Relaxed structures: Fm-3m BaF2(110) on P2/c InTaO4(110)

3 cells of BaF2(110) on 2 of InTaO4(110), with [1-1-2] along [1-10]; the film is strained by +0.1% and −3.3% in the plane and +1.6% along its normal. The learned potential PET-MAD placed the film on the substrate, for up to three pairs of terminations. DFT then relaxed up to 6 Å on each side of the interface, with the rest of the substrate held and the rest of the film rigid, and the same atoms of each slab alone.

The interface (27 Ba, 54 F, 20 In, 80 O and 20 Ta atoms), relaxed in r2SCAN+rVV10:
201
Lattice="-0.1122 7.5374 0 -10.3241 0 0 0 0 51.84" pbc="T T F"
O -8.974 1.103 6.65
O -3.812 1.103 6.65
O -8.515 4.595 6.708
O -3.353 4.595 6.708
In -8.726 6.629 7.289
In -3.564 6.629 7.289
Ta -8.996 2.865 7.372
Ta -3.834 2.865 7.372
O -5.554 3.23 7.792
O -0.392 3.23 7.792
O -6.874 7.229 7.921
O -1.712 7.229 7.921
O -8.117 2.599 8.998
O -2.955 2.599 8.998
O -9.749 6.267 9.097
O -4.587 6.267 9.097
In -6.273 3.436 9.72
In -1.111 3.436 9.72
Ta -6.271 7.185 9.655
Ta -1.109 7.185 9.655
O -5.437 1.384 9.902
O -0.275 1.384 9.902
O -7.209 5.309 9.928
O -2.047 5.309 9.928
O -7.823 0.034 10.701
O -2.661 0.034 10.701
O -9.64 3.963 10.768
O -4.478 3.963 10.768
In -8.837 1.865 10.98
In -3.675 1.865 10.98
Ta -8.861 5.675 10.962
Ta -3.699 5.675 10.962
O -5.333 6.632 11.5
O -0.171 6.632 11.5
O -7.071 2.865 11.665
O -1.909 2.865 11.665
O -8.115 5.548 12.693
O -2.953 5.548 12.693
O -9.806 1.784 12.851
O -4.644 1.784 12.851
Ta -6.284 2.767 13.383
Ta -1.122 2.767 13.383
In -6.34 6.556 13.366
In -1.178 6.556 13.366
O -7.225 0.878 13.608
O -2.063 0.878 13.608
O -5.534 4.492 13.575
O -0.372 4.492 13.575
O -7.925 3.117 14.445
O -2.763 3.117 14.445
O -9.728 7.04 14.477
O -4.566 7.04 14.477
Ta -8.865 1.229 14.67
Ta -3.703 1.229 14.67
In -8.921 4.977 14.686
In -3.759 4.977 14.686
O -5.344 2.212 15.202
O -0.181 2.212 15.202
O -7.147 5.985 15.36
O -1.985 5.985 15.36
O -8.115 1.113 16.402
O -2.953 1.113 16.402
O -9.918 4.886 16.56
O -4.756 4.886 16.56
In -6.34 2.121 17.076
In -1.178 2.121 17.076
Ta -6.397 5.87 17.093
Ta -1.234 5.87 17.093
O -5.534 0.058 17.285
O -0.372 0.058 17.285
O -7.337 3.981 17.317
O -2.175 3.981 17.317
O -9.728 2.606 18.187
O -4.566 2.606 18.187
O -8.037 6.22 18.154
O -2.875 6.22 18.154
In -8.921 0.543 18.396
In -3.759 0.543 18.396
Ta -8.977 4.332 18.379
Ta -3.816 4.332 18.379
O -5.456 5.315 18.912
O -0.294 5.315 18.912
O -7.147 1.551 19.069
O -1.985 1.551 19.069
O -8.207 4.228 20.087
O -3.03 4.245 20.085
O -9.926 0.443 20.291
O -4.762 0.456 20.309
Ta -6.402 1.414 20.805
Ta -1.238 1.406 20.799
In -6.426 5.246 20.764
In -1.252 5.267 20.774
O -5.625 3.128 20.986
O -0.482 3.132 20.971
O -7.445 7.078 21.059
O -2.293 7.077 21.09
O -8.046 1.788 21.848
O -2.876 1.779 21.858
O -9.83 5.732 21.921
O -4.69 5.73 21.947
In -9.026 3.651 22.033
In -3.812 3.656 22.003
Ta -9.062 7.453 22.165
Ta -3.938 7.466 22.195
O -0.309 0.859 22.698
O -7.226 4.582 22.654
O -2.025 4.591 22.693
O -5.516 0.825 22.754
O -9.813 3.687 23.947
O -4.496 3.723 23.937
O -8.413 7.423 23.896
O -3.268 7.456 23.922
Ta -6.234 4.226 24.203
Ta -1.185 4.228 24.315
In -1.28 0.557 24.521
In -6.488 0.473 24.666
O -1.929 2.66 25.031
O -6.908 2.714 25.061
O -1.091 5.927 25.133
O -6.319 5.795 25.185
F -5.673 0.756 26.528
F -0.684 0.895 26.481
Ba -3.342 1.521 27.288
Ba -7.098 4.076 27.523
F -9.669 3.804 27.593
Ba -0.137 6.234 27.605
F -7.942 6.448 27.695
F -4.623 3.642 27.806
F -2.624 6.721 27.86
F -4.384 0.303 29.62
F -2.575 2.617 29.572
Ba -3.598 5.208 29.643
F -9.607 0.181 29.716
Ba -6.928 0.168 29.698
F -7.712 2.675 29.66
Ba -10.349 2.668 29.776
F -0.96 5.111 29.832
F -6.214 5.231 29.762
F -6.128 1.432 31.933
Ba -3.506 1.431 31.855
F -9.563 3.924 31.926
Ba -6.95 3.947 31.931
F -4.335 3.939 31.904
F -7.85 6.476 31.904
F -2.788 6.462 31.901
Ba -0.155 6.451 31.938
F -0.888 1.428 31.952
F -9.537 0.173 34.133
Ba -6.922 0.175 34.133
F -4.308 0.18 34.134
F -7.786 2.693 34.134
F -2.692 2.685 34.133
Ba -0.077 2.688 34.133
F -6.171 5.198 34.133
Ba -3.556 5.2 34.133
F -0.941 5.205 34.134
F -6.115 1.429 36.344
Ba -3.499 1.432 36.344
F -0.885 1.437 36.344
F -9.593 3.942 36.344
Ba -6.978 3.944 36.344
F -4.364 3.949 36.344
F -7.843 6.462 36.344
F -2.748 6.454 36.344
Ba -0.133 6.457 36.344
F -9.537 0.173 38.555
Ba -6.922 0.175 38.555
F -4.308 0.18 38.556
F -7.786 2.693 38.556
F -2.692 2.685 38.555
Ba -0.077 2.688 38.555
F -6.171 5.198 38.555
Ba -3.556 5.2 38.555
F -0.941 5.205 38.556
F -6.121 1.428 40.785
Ba -3.5 1.432 40.756
F -0.877 1.441 40.785
F -9.6 3.94 40.785
Ba -6.979 3.944 40.756
F -4.356 3.954 40.785
F -7.834 6.466 40.785
F -2.755 6.453 40.785
Ba -0.134 6.457 40.756
F -9.543 0.164 42.98
F -4.3 0.193 42.983
F -7.779 2.705 42.983
F -2.698 2.676 42.98
F -6.176 5.189 42.98
F -0.934 5.218 42.983
Ba -6.923 0.176 43.052
Ba -0.077 2.689 43.052
Ba -3.556 5.201 43.052
Ba -3.499 1.432 45.079
Ba -6.978 3.944 45.079
Ba -0.132 6.457 45.079
F -0.927 1.343 45.155
F -6.071 1.52 45.165
F -4.406 3.855 45.155
F -9.55 4.032 45.165
F -7.885 6.368 45.155
F -2.704 6.545 45.165

The strained slab of Fm-3m BaF2(110) alone (27 Ba and 54 F atoms), relaxed in r2SCAN+rVV10:
81
Lattice="-0.1122 7.5374 0 -10.3241 0 0 0 0 30.72" pbc="T T F"
Ba -3.497 1.433 6.619
F -0.921 1.355 6.556
F -6.073 1.512 6.553
Ba -6.976 3.946 6.619
F -4.399 3.867 6.556
F -9.552 4.025 6.553
F -7.878 6.379 6.556
F -2.707 6.537 6.553
Ba -0.13 6.458 6.619
F -9.542 0.163 8.723
Ba -6.92 0.177 8.659
F -4.296 0.194 8.723
F -7.774 2.706 8.723
F -2.697 2.675 8.723
Ba -0.074 2.69 8.659
F -6.176 5.188 8.723
Ba -3.553 5.202 8.659
F -0.929 5.219 8.723
F -6.119 1.429 10.923
Ba -3.497 1.433 10.949
F -0.874 1.439 10.923
F -9.598 3.942 10.923
Ba -6.975 3.946 10.949
F -4.353 3.952 10.923
F -7.832 6.465 10.923
F -2.752 6.454 10.923
Ba -0.13 6.458 10.949
F -9.534 0.174 13.149
Ba -6.919 0.177 13.148
F -4.305 0.182 13.149
F -7.783 2.694 13.149
F -2.689 2.686 13.149
Ba -0.074 2.689 13.148
F -6.168 5.199 13.149
Ba -3.553 5.202 13.148
F -0.938 5.206 13.149
F -6.112 1.43 15.36
Ba -3.497 1.433 15.359
F -0.882 1.438 15.36
F -9.591 3.943 15.36
Ba -6.975 3.945 15.359
F -4.361 3.95 15.36
F -7.84 6.463 15.36
F -2.745 6.455 15.36
Ba -0.13 6.458 15.359
F -9.534 0.174 17.571
Ba -6.919 0.177 17.57
F -4.305 0.182 17.571
F -7.783 2.694 17.571
F -2.689 2.686 17.571
Ba -0.074 2.689 17.57
F -6.168 5.199 17.571
Ba -3.553 5.202 17.57
F -0.938 5.206 17.571
F -6.118 1.429 19.801
Ba -3.497 1.433 19.772
F -0.874 1.442 19.801
F -9.597 3.941 19.801
Ba -6.976 3.946 19.772
F -4.353 3.955 19.801
F -7.832 6.467 19.801
F -2.752 6.454 19.801
Ba -0.131 6.458 19.772
F -9.54 0.165 21.995
F -4.297 0.194 21.998
F -7.776 2.706 21.998
F -2.695 2.677 21.995
F -6.174 5.19 21.995
F -0.931 5.219 21.998
Ba -6.92 0.177 22.068
Ba -0.074 2.69 22.068
Ba -3.553 5.202 22.068
Ba -3.496 1.433 24.095
Ba -6.975 3.945 24.095
Ba -0.129 6.458 24.095
F -0.924 1.344 24.171
F -6.068 1.521 24.18
F -4.403 3.857 24.171
F -9.547 4.033 24.18
F -7.882 6.369 24.171
F -2.701 6.546 24.18
